Relaxed point defects in KNaTa2O6 (Fm-3m)

Each is one defect in a periodic cell, named by the atoms that it adds and removes. Nearby atoms may have rearranged, and its site needn't be the most stable one. Unless it was free, the lattice is the bulk crystal's, which may come from another functional.

One Ta vacancy (K6Na6O36Ta11, charge -5), loosely relaxed in r2SCAN:
59
Lattice="7.9358 -3.9679 3.9679 7.9358 3.9679 -3.9679 3.9679 7.9358 3.9679" pbc="T T T"
K 7.999 4.047 -3.902
Ta 5.952 1.988 -1.969
O 7.917 1.981 -1.975
Ta 9.907 2.022 -1.997
O 9.931 3.837 -2.002
Na 8.378 4.413 -0.479
Na 11.455 7.468 -0.416
K 11.83 4.037 -0.067
K 7.994 7.869 -0.071
K 7.934 0.005 0.004
Na 11.899 0 0.007
O 5.956 1.962 -0.013
O 9.931 1.969 0.004
O 13.802 1.955 -0.006
K 3.896 3.9 0.079
O 9.905 5.927 0.136
Na 3.54 0.463 0.46
O 9.949 0 1.924
Ta 9.926 -1.995 2.01
O 5.981 -0.006 1.998
O 13.812 -0.009 2.015
O 4.11 1.994 2.002
Ta 5.931 1.982 1.993
O 7.978 1.986 1.98
Ta 9.903 1.987 1.984
O 11.85 1.989 1.99
Ta 13.892 1.991 1.98
O 15.714 1.989 1.976
O 5.986 3.985 1.965
O 13.815 3.978 1.98
O 17.869 4.113 2.029
Ta 5.953 5.94 1.986
O 7.917 5.968 2.015
Ta 9.904 5.965 1.95
O 11.904 5.964 2.023
Ta 13.88 5.97 1.982
O 15.871 6.008 2.017
O 13.891 7.903 2.024
O 9.934 7.957 1.975
O 15.873 9.864 1.98
O 9.94 3.968 2.054
O 9.941 -1.985 3.829
O 13.894 5.921 3.925
O 5.993 2.003 3.98
O 9.928 2 3.973
O 13.813 1.995 3.981
K 7.937 3.968 3.97
Na 11.899 3.963 3.973
O 5.941 5.912 3.951
O 9.923 5.959 4.006
O 17.859 6.056 3.989
Na 8.416 -0.445 4.435
O 9.954 4.015 5.938
O 13.886 3.952 5.896
O 11.903 5.943 5.917
O 15.886 5.933 5.88
Ta 9.913 5.959 5.94
Ta 9.927 1.961 5.971
O 11.919 2.048 5.965

One interstitial O atom (K6Na6O37Ta12, charge -2), loosely relaxed in r2SCAN:
61
Lattice="7.9358 -3.9679 3.9679 7.9358 3.9679 -3.9679 3.9679 7.9358 3.9679" pbc="T T T"
O 9.912 3.94 -1.991
Ta 9.927 5.91 -1.952
O 7.958 5.908 -1.902
O 9.948 7.905 -1.938
O 11.939 1.858 -1.765
O 7.926 2.097 -1.77
K 15.811 0.055 0.024
Na 4.182 0.306 0.017
O 5.901 1.972 0.022
O 9.948 1.966 -0.014
O 13.985 2.032 0.043
K 11.92 3.933 0.013
K 3.988 3.964 0.016
Na 7.979 3.956 0.017
O 5.955 5.942 0.049
O 10.011 5.925 0.008
Na 11.727 7.593 0.033
K 7.952 7.917 0.044
O 9.959 9.908 0.012
Ta 13.912 9.903 1.678
O 7.981 5.824 1.796
Ta 9.95 1.949 1.873
O 7.948 1.959 1.947
O 7.951 -1.974 1.997
O 5.932 -0.007 1.964
O 9.962 -0.03 1.962
O 13.838 -0.004 1.977
O 3.986 1.976 2.001
Ta 5.983 1.995 1.982
O 11.92 1.981 2.01
O 9.976 3.936 2.015
O 6.019 3.959 2.015
O 13.908 3.96 2.026
Ta 9.884 5.912 2.039
Ta 13.907 5.946 1.999
O 15.889 5.936 2.016
O 11.934 5.963 1.972
O 5.893 7.905 2.012
O 9.948 7.918 1.995
O 13.959 7.929 1.99
O 7.939 9.851 2.031
Ta 9.992 9.925 1.96
Ta 5.925 -1.99 2.061
Ta 13.897 1.981 2.128
Ta 5.97 5.937 2.321
Na 15.804 7.998 3.85
O 9.908 -1.969 3.992
Na 7.949 -0.014 3.963
O 5.997 1.937 3.975
O 9.853 1.897 3.957
K 8.033 3.877 3.979
O 4.946 5.475 3.986
O 9.915 5.931 3.987
O 13.901 5.928 3.985
O 7.001 6.391 3.98
K 11.927 7.921 3.953
Na 12.007 3.851 4.111
O 11.902 2.049 5.765
Ta 9.984 1.959 5.907
O 9.95 3.951 5.962
Ta 13.905 5.921 5.97

One interstitial Ta atom (K6Na6O36Ta13, charge +5), loosely relaxed in r2SCAN:
61
Lattice="7.9358 -3.9679 3.9679 7.9358 3.9679 -3.9679 3.9679 7.9358 3.9679" pbc="T T T"
O 10.027 3.962 -2.067
Ta 9.894 5.966 -2.027
O 5.876 3.916 -1.836
O 7.822 2.455 -1.409
O 10.16 9.847 -0.066
Na 3.905 0.017 0.037
K 7.911 0.034 -0.018
O 2.138 1.915 -0.033
O 10.175 1.902 -0.025
O 13.727 1.873 0.009
O 5.569 2.084 -0.02
Ta 6.752 3.547 -0.015
Na 9.313 3.901 -0.035
K 12.014 3.941 0.036
O 6.307 5.523 -0.014
O 9.835 5.964 -0.015
Na 11.777 7.793 -0.027
K 11.891 11.885 0.004
O 7.819 2.419 1.374
Ta 9.781 9.806 1.745
O 15.87 1.969 1.822
O 5.904 3.913 1.814
O 11.919 5.98 1.835
Ta 13.898 2.03 1.887
O 5.995 -0.016 1.953
O 9.79 0.011 1.98
Ta 9.999 1.953 1.958
O 9.994 3.968 2.01
Ta 9.892 5.933 2.004
Ta 5.877 6.005 2.038
O 9.992 7.959 2
O 13.797 7.955 1.961
Ta 13.986 9.898 1.958
O 7.917 -1.989 2.132
O 13.864 3.919 2.065
O 7.934 5.994 2.121
Ta 13.841 5.985 2.076
Ta 5.856 1.843 2.181
O 3.986 2.029 2.194
O 11.89 1.986 2.169
O 15.863 6.023 2.161
K 11.662 0.024 3.945
O 9.63 1.917 3.895
K 15.827 3.888 3.93
K 7.903 3.965 3.912
Na 11.835 4.012 3.908
O 5.706 5.843 3.946
Na 15.809 7.932 3.871
Na 7.991 -0.061 4.029
O 6.194 1.877 4.001
O 10.06 5.913 3.967
O 13.716 5.933 3.977
O 11.898 2.042 5.67
O 15.847 5.998 5.686
Ta 9.851 1.971 5.839
O 7.928 5.966 5.772
O 9.876 -0.008 5.898
O 9.911 3.948 5.91
O 13.874 3.941 5.881
Ta 9.952 5.866 5.889
Ta 13.82 5.951 5.951

One interstitial Ta atom (K6Na6O36Ta13, charge +4, atomic moments summing to 0.8 μB), loosely relaxed in r2SCAN:
61
Lattice="7.9358 -3.9679 3.9679 7.9358 3.9679 -3.9679 3.9679 7.9358 3.9679" pbc="T T T"
O 10.021 3.964 -2.077
Ta 9.899 5.957 -2.037
O 5.916 3.948 -1.83
O 7.834 2.349 -1.529
Na 3.915 0.014 0.041
K 7.905 0.017 -0.016
K 15.846 -0.006 0.008
O 2.107 1.926 -0.036
O 10.15 1.88 -0.021
O 13.717 1.87 0.005
O 5.716 2.005 -0.016
Ta 6.779 3.708 -0.007
Na 9.363 3.886 -0.037
K 12.012 3.948 0.009
O 6.251 5.649 -0.01
O 9.853 5.962 -0.016
Na 11.774 7.77 -0.045
O 10.13 9.854 -0.041
O 7.834 2.326 1.492
O 15.861 2 1.821
O 5.934 3.95 1.816
Ta 9.842 9.799 1.82
Ta 13.869 2.043 1.884
O 11.911 5.968 1.853
O 13.785 7.948 1.942
O 5.983 -0.04 1.987
O 9.783 0.005 1.992
Ta 9.94 1.946 1.977
O 13.858 3.939 2.04
O 9.985 3.966 2.02
Ta 9.879 5.925 1.996
Ta 5.866 6.021 2.049
Ta 13.838 5.982 2.041
O 9.985 7.934 1.974
Ta 13.93 9.888 1.969
O 7.912 -1.997 2.103
Ta 5.894 1.836 2.11
O 3.988 2.04 2.13
O 7.925 6.007 2.128
O 15.857 6.023 2.148
O 11.873 1.995 2.154
K 11.705 -0.008 3.944
O 9.646 1.91 3.914
K 15.837 3.91 3.937
K 7.894 3.961 3.92
Na 11.825 4.001 3.902
O 5.696 5.85 3.949
Na 15.806 7.926 3.881
Na 7.997 -0.078 4.012
O 6.157 1.896 3.977
O 10.038 5.916 3.965
O 13.747 5.943 3.966
O 11.888 2.047 5.691
O 7.907 5.957 5.785
O 15.861 6.011 5.752
O 9.885 -0.004 5.909
Ta 9.854 1.962 5.875
O 9.902 3.941 5.915
O 13.872 3.955 5.891
Ta 9.935 5.858 5.887
Ta 13.843 5.955 5.935

O in place of one K atom (K5Na6O37Ta12, charge +1, atomic moments summing to 1.7 μB), loosely relaxed in r2SCAN:
60
Lattice="7.9358 -3.9679 3.9679 7.9358 3.9679 -3.9679 3.9679 7.9358 3.9679" pbc="T T T"
O 8.484 4.098 -3.178
O 9.472 3.969 -2.395
Ta 9.957 6.211 -1.977
O 6.111 3.943 -1.859
O 10.16 8.019 -1.782
O 9.847 2.168 -0.082
O 9.844 5.776 -0.089
O 5.921 1.875 -0.029
O 13.808 1.883 -0.032
K 11.887 3.958 -0.013
K 7.92 7.933 0.017
Na 11.949 -0.09 0.135
Na 11.94 7.975 0.06
Na 7.887 3.991 0.163
O 9.866 0.007 1.832
O 11.903 -1.891 1.933
O 3.896 -1.747 1.864
O 3.903 1.772 1.879
O 11.909 1.86 1.901
O 7.917 2.067 1.919
O 15.88 2.158 1.871
O 13.809 3.923 1.891
O 5.831 3.957 1.899
O 7.916 5.845 1.928
O 15.88 5.782 1.899
O 11.905 6.042 1.898
O 9.843 7.911 1.862
O 11.914 9.704 1.911
Ta 9.926 -2 2.013
Ta 5.988 -1.942 2.02
Ta 13.895 1.902 1.977
Ta 5.953 2.009 1.976
Ta 9.924 1.966 1.992
Ta 13.889 5.815 1.989
Ta 9.91 5.923 1.999
Ta 5.912 5.989 2.024
Ta 13.929 9.673 1.996
Ta 9.962 9.886 1.967
O 6.065 0.006 2.08
O 10.025 3.955 2.06
O 6.096 7.939 2.149
O 14.112 7.857 2.167
Na 7.927 0.023 3.928
K 11.928 0.03 3.932
O 9.891 1.89 3.93
O 5.903 2.062 3.944
O 13.875 2.064 3.94
K 7.93 3.945 3.919
O 9.888 6.036 3.931
O 17.793 6.094 3.944
Na 8.083 7.937 3.923
O 9.89 -1.761 3.95
Na 11.931 3.969 4.012
O 5.885 5.751 3.953
O 13.833 5.79 3.953
K 11.897 7.894 3.962
O 11.886 2.169 5.84
O 9.733 4.016 5.842
O 11.883 5.866 5.897
Ta 9.923 2.144 5.982

O in place of one K atom (K5Na6O37Ta12, charge -3), loosely relaxed in r2SCAN:
60
Lattice="7.9358 -3.9679 3.9679 7.9358 3.9679 -3.9679 3.9679 7.9358 3.9679" pbc="T T T"
Ta 5.891 1.958 -1.958
Ta 9.918 5.92 -1.996
O 5.973 3.934 -1.901
O 9.902 3.94 -1.863
O 7.93 5.914 -1.939
Na 7.923 3.923 -0.185
Na 11.892 0.04 -0.035
O 13.649 1.843 0.04
O 5.952 1.944 0.045
O 9.941 1.907 0.039
K 3.955 3.904 0.01
K 11.918 3.924 0.014
O 5.924 5.938 0.018
O 9.943 5.949 0.027
O 13.92 5.885 0.039
K 7.926 7.918 0.043
O 9.938 9.836 0.017
O 2.203 1.816 0.059
Na 11.864 7.972 0.151
Ta 13.926 1.913 1.923
O 7.924 5.876 1.924
Ta 6.277 -2.026 2.036
O 5.949 -0.054 1.958
O 9.909 -0.067 1.998
Ta 5.95 1.946 2.041
O 7.94 1.931 2.039
Ta 9.932 1.909 1.988
O 5.955 3.928 2.012
O 9.931 3.917 2.014
O 13.894 3.92 2.007
O 3.968 5.899 1.964
Ta 5.942 5.946 1.981
Ta 9.905 5.909 2.044
O 11.912 5.897 2.039
O 15.891 5.902 1.974
O 5.996 7.899 2.04
O 9.937 7.895 1.99
O 13.874 7.895 1.97
O 7.958 9.884 2.016
O 11.909 9.865 2.029
Ta 13.938 9.928 1.954
O 15.85 9.899 1.989
Ta 9.57 -2.056 2.083
O 11.891 1.938 2.082
O 3.981 1.963 2.088
Ta 13.893 5.939 2.096
O 7.92 -1.513 3.066
Na 11.947 3.614 3.761
K 11.902 7.955 3.934
O 9.913 1.966 3.997
K 7.951 3.966 4.01
O 5.958 5.914 3.967
O 9.746 6.012 3.969
O 14.053 6.014 3.998
Na 7.952 7.902 3.997
Na 7.987 0.372 4.159
O 11.897 5.395 5.013
O 9.898 -0.035 5.924
Ta 9.952 2.011 6.014
O 9.868 3.941 6.035

O in place of one K atom (K5Na6O37Ta12, charge +2, atomic moments summing to 0.9 μB), loosely relaxed in r2SCAN:
60
Lattice="7.9358 -3.9679 3.9679 7.9358 3.9679 -3.9679 3.9679 7.9358 3.9679" pbc="T T T"
O 9.663 4.038 -2.33
O 6.002 3.936 -1.982
Ta 9.925 6.169 -1.77
Na 12.056 0.017 0.045
O 5.952 1.957 -0.034
O 13.891 2.005 0.014
O 9.82 2.09 -0.05
K 11.875 3.945 -0.002
O 9.917 5.86 0.029
O 13.789 5.96 -0.043
Na 11.965 8.096 0.011
O 1.772 1.631 0.066
Na 7.854 3.941 0.138
O 1.334 0.336 0.331
O 3.879 1.859 1.869
O 11.879 1.858 1.888
Ta 5.949 2.008 1.912
Ta 13.873 5.824 1.864
O 15.851 5.811 1.85
O 7.912 5.885 1.946
O 11.888 9.799 1.901
Ta 9.958 9.902 1.931
O 3.904 -1.84 1.967
O 5.991 0.012 2.01
Ta 13.931 1.9 2
O 7.902 2.023 1.976
Ta 9.937 1.988 1.998
O 15.887 2.101 2.012
O 13.772 3.931 2.013
O 2.08 4.015 2
O 5.847 3.953 1.953
O 9.974 3.953 2.035
Ta 5.913 5.983 2.001
O 11.889 5.993 1.999
O 9.853 7.912 1.958
O 13.977 7.879 2.02
Ta 13.9 9.718 1.977
O 11.845 -1.965 2.053
Ta 5.993 -1.938 2.067
O 9.792 -0.05 2.11
Ta 9.902 5.943 2.114
K 11.885 -0.002 3.946
Na 7.897 0.115 3.882
Na 11.926 3.855 3.916
K 7.916 3.956 3.935
O 13.939 5.999 3.907
O 17.723 5.966 3.945
O 13.845 1.949 3.951
O 9.954 2.026 3.958
K 15.845 3.977 3.983
O 5.938 5.85 3.955
O 9.853 5.988 4
Na 8.114 7.924 3.963
K 11.889 7.937 3.964
Ta 13.883 5.941 5.747
O 11.864 2.073 5.946
O 13.912 3.967 5.857
O 11.882 5.879 5.883
Ta 9.912 2.14 5.959
O 9.719 4.02 5.98

O in place of one Na atom (K6Na5O37Ta12, charge +1), loosely relaxed in r2SCAN:
60
Lattice="7.9358 -3.9679 3.9679 7.9358 3.9679 -3.9679 3.9679 7.9358 3.9679" pbc="T T T"
Ta 9.924 5.939 -2.177
O 7.963 2.03 -1.992
O 9.936 4.01 -1.967
O 3.991 2 -1.946
O 11.932 2.017 -1.876
O 7.986 5.941 -1.912
O 10.776 6.797 -0.447
Na 3.962 0.042 -0.029
K 7.97 0.042 0.009
O 6.057 2.033 -0.016
O 9.901 2.045 0.004
Na 7.887 3.901 -0.021
K 11.917 4.007 0.014
O 5.965 5.966 0.02
K 7.976 7.951 -0.01
O 14.005 2.04 0.054
O 9.886 5.906 0.082
O 4.026 1.837 1.714
O 7.973 5.939 1.939
Ta 13.882 5.98 1.924
O 15.876 5.977 1.925
O 6.053 0.015 2.025
O 9.93 0.031 1.985
O 13.908 0.018 1.971
Ta 5.984 2.019 1.965
O 7.962 2.011 2.014
Ta 9.944 2.002 1.97
O 11.937 2.004 1.952
Ta 13.909 2.004 2.05
O 5.975 3.985 1.973
O 9.937 4.014 1.987
O 13.917 3.993 2.01
Ta 5.951 5.951 2.022
O 13.937 7.966 2.01
Ta 9.95 9.93 1.958
Ta 13.904 9.916 1.984
Ta 5.974 -1.934 2.115
O 11.9 5.922 2.1
O 9.886 7.939 2.059
Ta 9.937 5.996 2.231
O 9.874 -1.97 3.904
K 11.929 0.029 3.944
Na 7.92 0.126 3.945
O 5.927 1.979 3.95
O 13.981 6.016 3.938
Na 15.878 7.932 3.944
O 9.977 2.08 3.954
Na 11.979 3.93 4.031
K 7.929 3.982 3.99
O 17.814 5.971 3.953
O 6.085 6.058 3.975
K 3.982 7.925 3.961
O 9.835 5.984 4.07
O 9.824 0.054 5.745
Ta 13.908 5.957 5.842
O 11.92 2.041 5.933
O 13.926 3.988 5.911
O 11.928 5.913 5.87
Ta 9.93 2.046 5.966
O 9.905 4.001 5.996

O in place of one Ta atom (K6Na6O37Ta11, charge -1), loosely relaxed in r2SCAN:
60
Lattice="7.9358 -3.9679 3.9679 7.9358 3.9679 -3.9679 3.9679 7.9358 3.9679" pbc="T T T"
O 10.039 4.174 -2.255
O 9.449 5.355 -2.147
O 7.949 2.173 -1.988
O 3.985 1.884 -1.853
O 11.838 2.098 -1.897
O 8.178 5.263 -1.777
Na 11.44 7.455 -0.435
K 11.841 4.047 -0.056
K 7.932 0 0.018
O 6.062 1.987 -0.001
O 14.041 1.972 0.048
O 9.827 2.22 -0.022
O 6.03 5.991 -0.038
O 13.803 6.083 0.042
K 8.029 7.838 -0.022
Na 4.001 0.058 0.073
K 3.833 3.862 0.091
Na 7.888 3.854 0.17
O 9.911 5.844 0.172
O 10.061 0.052 1.784
O 4.064 1.948 1.879
O 14.145 3.928 1.889
O 6.004 4.008 1.943
O 15.858 6.101 1.944
O 10.07 7.968 1.919
O 13.736 0.026 1.998
Ta 13.726 1.943 1.974
Ta 5.861 1.965 2.007
O 7.972 2.015 2.017
Ta 9.833 1.995 2.007
O 11.916 2.155 1.957
O 17.736 4.095 2.027
Ta 5.974 5.935 1.999
Ta 9.942 5.928 1.987
Ta 13.913 5.85 1.989
O 7.925 6.014 2.032
Ta 13.863 9.789 2.003
Ta 9.949 9.891 1.999
O 6.072 0.038 2.144
O 13.845 7.956 2.091
O 9.924 3.979 2.179
O 11.946 5.816 2.173
O 9.542 -1.724 3.777
O 9.937 1.937 3.942
O 14.021 5.923 3.934
Na 15.882 7.726 3.931
K 7.912 3.998 3.992
O 5.949 5.981 3.994
O 17.791 6.077 3.988
O 9.721 6.185 4.035
Na 8.043 -0.015 4.138
Na 11.777 3.956 4.081
O 11.886 5.906 5.698
O 11.914 2.041 5.908
O 9.886 4.058 5.886
Ta 13.907 5.932 5.938
Ta 9.951 5.972 5.928
Ta 9.913 1.924 5.97
O 13.882 3.984 5.969
K 11.88 3.947 7.837

O in place of one Ta atom (K6Na6O37Ta11, charge -3), loosely relaxed in r2SCAN:
60
Lattice="7.9358 -3.9679 3.9679 7.9358 3.9679 -3.9679 3.9679 7.9358 3.9679" pbc="T T T"
K 8.046 4.135 -3.829
O 7.98 2.006 -1.979
O 6.064 3.977 -1.882
O 9.955 4.037 -1.781
O 9.185 4.687 -0.737
Na 11.574 7.415 -0.353
K 8.039 7.805 -0.161
O 13.622 1.83 -0.063
O 5.925 1.914 -0.07
O 9.968 5.707 -0.067
K 7.947 0.035 -0.035
O 10.08 1.903 -0.045
K 11.933 3.967 -0.018
O 6.009 5.911 -0.012
Na 11.905 -0.044 0.076
K 3.911 3.881 0.095
Na 7.39 3.857 0.143
Na 3.586 0.386 0.475
O 15.611 2.345 1.638
O 8.003 2.263 1.723
O 11.902 6.179 1.749
O 9.911 7.964 1.741
O 3.969 -1.74 1.766
O 7.982 5.897 1.916
O 14.007 7.98 1.901
Ta 9.913 9.913 1.941
Ta 5.948 -1.981 2.013
O 6.178 -0.001 2.039
O 9.773 0.029 1.98
O 4.174 1.938 2.003
Ta 5.972 1.936 2.023
O 11.842 1.895 2.004
Ta 9.911 1.979 1.996
Ta 13.891 1.973 1.988
O 5.905 4.039 2.023
Ta 9.936 5.942 2.036
Ta 13.893 5.909 1.971
O 15.866 5.925 2.037
Ta 5.949 5.999 1.994
Ta 13.903 9.857 1.998
O 10.119 4.007 2.112
O 13.588 4.019 2.1
O 2.158 4.173 2.097
O 10.038 -2.025 3.778
O 9.81 1.946 3.942
K 7.937 3.995 3.923
O 9.998 6.079 3.909
O 13.829 6.099 3.87
O 5.957 6.16 3.943
O 17.922 6.233 3.945
O 6.138 1.964 3.959
Na 11.901 3.91 4.011
Na 8.646 -0.23 4.259
O 15.907 6.117 5.737
O 11.94 2.249 5.817
O 14.025 3.994 5.756
O 9.825 4.061 5.758
O 11.895 5.836 5.907
Ta 13.899 5.944 5.941
Ta 9.945 2.003 5.976

O in place of one Ta atom (K6Na6O37Ta11, charge -5), loosely relaxed in r2SCAN:
60
Lattice="7.9358 -3.9679 3.9679 7.9358 3.9679 -3.9679 3.9679 7.9358 3.9679" pbc="T T T"
O 9.78 3.799 -2.054
O 6.096 3.963 -1.85
Na 11.813 7.613 -0.351
Na 7.953 3.692 -0.288
O 13.662 1.815 -0.084
O 5.93 1.865 -0.086
O 10.004 1.994 -0.052
K 11.896 3.927 -0.136
Na 11.861 0.036 0.023
K 3.932 3.904 0.049
O 10.375 5.892 0.019
O 8.948 5.619 0.202
Na 3.48 0.382 0.402
O 8.002 2.223 1.739
O 15.683 2.234 1.691
O 5.928 3.997 1.837
O 9.787 7.95 1.798
O 9.792 0.013 1.858
O 4.157 1.901 1.908
Ta 9.929 1.986 1.947
O 13.627 3.981 1.916
O 15.884 5.82 1.922
Ta 9.863 5.957 1.944
O 11.935 6.186 1.938
Ta 9.899 9.91 1.938
Ta 13.862 9.932 1.909
Ta 9.913 -1.987 1.992
O 11.857 1.829 1.953
Ta 5.955 1.955 1.958
Ta 13.927 1.998 1.952
Ta 5.972 5.956 1.972
Ta 13.858 5.959 1.96
O 6.093 7.939 2.048
O 11.869 9.754 1.991
O 6.188 -0.002 2.084
O 10.126 3.992 2.125
O 2.227 4.159 2.137
O 14.134 7.888 2.132
O 7.87 5.984 2.343
O 9.995 -1.903 3.797
K 15.901 3.975 3.817
O 9.822 1.872 3.907
O 5.995 2.1 3.927
K 7.93 3.932 3.945
O 5.683 5.713 3.919
O 13.848 5.808 3.898
O 10.047 6.055 3.925
O 17.873 6.214 3.934
K 11.921 7.938 3.938
K 7.998 -3.846 4.012
O 13.952 2.068 3.951
Na 11.917 4.057 3.97
Na 8.592 -0.222 4.354
O 7.94 6.116 5.68
O 11.924 2.267 5.763
O 9.824 4.036 5.773
O 15.884 6.134 5.755
Ta 9.951 1.981 5.942
O 11.901 5.817 5.89
Ta 9.905 5.957 5.896

O in place of one Ta atom (K6Na6O37Ta11, charge -2, atomic moments summing to 0.9 μB), loosely relaxed in r2SCAN:
60
Lattice="7.9358 -3.9679 3.9679 7.9358 3.9679 -3.9679 3.9679 7.9358 3.9679" pbc="T T T"
K 8.004 4.096 -3.873
O 7.992 2.047 -1.98
O 6.02 3.96 -1.886
O 9.953 4.167 -1.809
O 9.247 4.8 -0.833
Na 11.662 7.492 -0.355
O 9.974 5.761 -0.2
O 5.929 1.905 -0.073
O 10.061 1.956 -0.07
K 7.999 7.847 -0.127
K 7.949 0.038 -0.022
O 13.672 1.864 -0.031
K 11.95 3.962 -0.004
O 5.979 5.888 0.008
Na 11.927 -0.059 0.087
K 3.904 3.876 0.092
Na 7.408 3.855 0.143
Na 3.684 0.352 0.394
O 8.015 2.257 1.729
O 11.883 6.136 1.735
O 9.935 7.953 1.728
O 3.951 -1.721 1.814
O 15.661 2.229 1.755
O 7.991 5.901 1.877
O 13.971 7.973 1.871
Ta 9.907 9.904 1.947
O 6.169 0.001 2.042
O 9.799 0.029 1.973
O 4.176 1.935 1.99
Ta 5.978 1.928 2.028
O 11.845 1.918 1.999
Ta 13.894 1.939 2.028
Ta 9.912 1.966 2.005
O 10.094 4.036 2.048
Ta 13.884 5.873 1.972
O 15.853 5.941 2.034
Ta 5.936 5.99 2.001
Ta 13.897 9.805 1.988
Ta 5.947 -1.978 2.057
O 5.9 4.04 2.051
O 13.647 3.993 2.081
O 2.126 4.163 2.095
Ta 9.925 5.95 2.096
O 10.019 -2.058 3.779
O 9.826 1.972 3.939
K 7.941 3.984 3.923
O 9.96 6.104 3.925
O 13.811 6.092 3.855
O 17.91 6.209 3.948
O 6.119 1.963 3.96
Na 11.919 3.902 4.037
O 5.989 6.195 3.952
Na 8.589 -0.29 4.293
O 13.991 3.988 5.74
O 9.818 4.078 5.784
O 15.901 6.071 5.752
O 11.933 2.22 5.852
O 11.884 5.852 5.907
Ta 13.889 5.93 5.941
Ta 9.928 1.998 5.982

O in place of one Ta atom (K6Na6O37Ta11, charge -4, atomic moments summing to 0.9 μB), loosely relaxed in r2SCAN:
60
Lattice="7.9358 -3.9679 3.9679 7.9358 3.9679 -3.9679 3.9679 7.9358 3.9679" pbc="T T T"
O 9.801 3.812 -2.003
O 6.065 3.957 -1.865
O 10.106 6.048 -0.273
Na 7.8 3.609 -0.246
Na 11.863 7.743 -0.244
O 13.637 1.842 -0.064
O 5.868 1.856 -0.09
K 11.852 3.998 -0.101
O 10.06 1.944 -0.046
O 6.032 6.005 -0.012
K 0.079 0.121 0.065
K 3.936 3.904 0.056
O 9.048 5.38 0.204
Na 3.539 0.411 0.487
O 8.014 2.218 1.705
O 15.683 2.221 1.721
O 9.837 7.941 1.741
O 11.899 6.152 1.775
O 9.795 0.008 1.903
O 5.974 4.005 1.854
O 13.63 3.975 1.941
Ta 9.888 9.911 1.923
Ta 13.868 9.942 1.934
Ta 5.93 -1.983 2.002
O 6.124 -0.002 2.025
O 11.849 1.855 2.013
O 4.16 1.981 2.023
Ta 5.967 1.959 1.969
Ta 9.931 1.966 1.957
Ta 13.917 1.992 1.986
Ta 13.905 5.95 1.95
O 15.88 5.854 2.008
Ta 5.99 5.958 1.98
Ta 9.936 5.969 2.041
O 6.052 7.942 1.973
O 11.869 9.787 2.014
O 10.13 4.006 2.098
O 2.202 4.16 2.143
O 14.062 7.879 2.055
O 7.914 6.042 2.266
O 10.027 -1.953 3.79
K 15.894 3.937 3.838
O 9.789 1.889 3.922
O 6.1 2.024 3.923
K 7.94 3.954 3.934
O 5.713 5.774 3.916
O 13.762 5.848 3.873
O 10.07 6.05 3.902
O 17.921 6.214 3.932
K 11.939 7.937 3.931
Na 15.818 7.94 3.949
Na 11.98 3.982 3.986
Na 8.603 -0.248 4.33
O 7.945 6.109 5.672
O 15.873 6.106 5.695
O 11.933 2.235 5.758
O 9.83 4.052 5.776
Ta 9.974 1.988 5.943
O 11.881 5.856 5.933
Ta 13.88 5.94 5.95

K in place of one O atom (K7Na6O35Ta12, charge +1), loosely relaxed in r2SCAN:
60
Lattice="7.9358 -3.9679 3.9679 7.9358 3.9679 -3.9679 3.9679 7.9358 3.9679" pbc="T T T"
Ta 10.007 6.065 -2.077
Ta 9.964 2.043 -2.017
O 11.917 1.988 -1.972
O 9.916 4.049 -2.01
K 7.962 4.564 -0.108
O 5.845 1.979 -0.008
O 9.947 1.978 -0.029
O 13.98 2.051 -0.01
Na 7.898 2.271 0.011
K 11.876 4.03 -0.028
O 9.944 6.128 -0.015
Na 11.926 7.99 0.129
O 11.898 2.093 1.823
O 6.047 4.016 1.909
O 9.835 4.016 1.895
O 14.017 4.013 1.926
Ta 9.945 5.993 1.946
Ta 13.915 5.99 1.947
O 13.849 7.986 1.943
Ta 9.871 9.95 1.93
O 11.893 9.956 1.909
Ta 5.961 -1.936 1.989
O 7.944 -1.879 1.956
O 11.886 -1.945 1.977
O 5.886 0.051 1.957
O 9.976 0.054 1.982
O 13.936 0.088 2.007
Ta 5.917 2.027 2.015
Ta 9.911 2.011 2.034
Ta 13.771 2.05 1.971
O 3.967 5.892 2.041
O 11.918 5.935 1.983
Ta 5.943 6.009 2.007
O 7.924 6.103 1.999
O 15.891 6.098 1.968
O 9.948 8.001 1.988
O 7.939 1.915 2.07
O 3.968 2.12 2.143
Na 7.867 0.034 3.922
O 13.832 2.127 3.921
K 7.953 4.03 3.947
K 15.864 4.044 3.945
O 5.978 6.008 3.945
O 17.818 6 3.948
K 11.907 7.751 3.931
Na 8.096 7.884 3.858
Na 15.726 7.977 3.859
K 7.935 -3.921 3.971
O 9.868 -1.929 3.955
K 11.924 0.05 3.958
O 5.971 2.039 3.97
O 10.038 2.117 3.952
O 9.919 5.985 3.953
O 13.915 6.007 3.953
Na 11.858 4.053 4.085
O 9.756 0.058 5.814
Ta 9.919 2.052 5.947
O 10 4.017 5.933
O 13.81 4.024 5.926
Ta 13.875 5.987 5.91
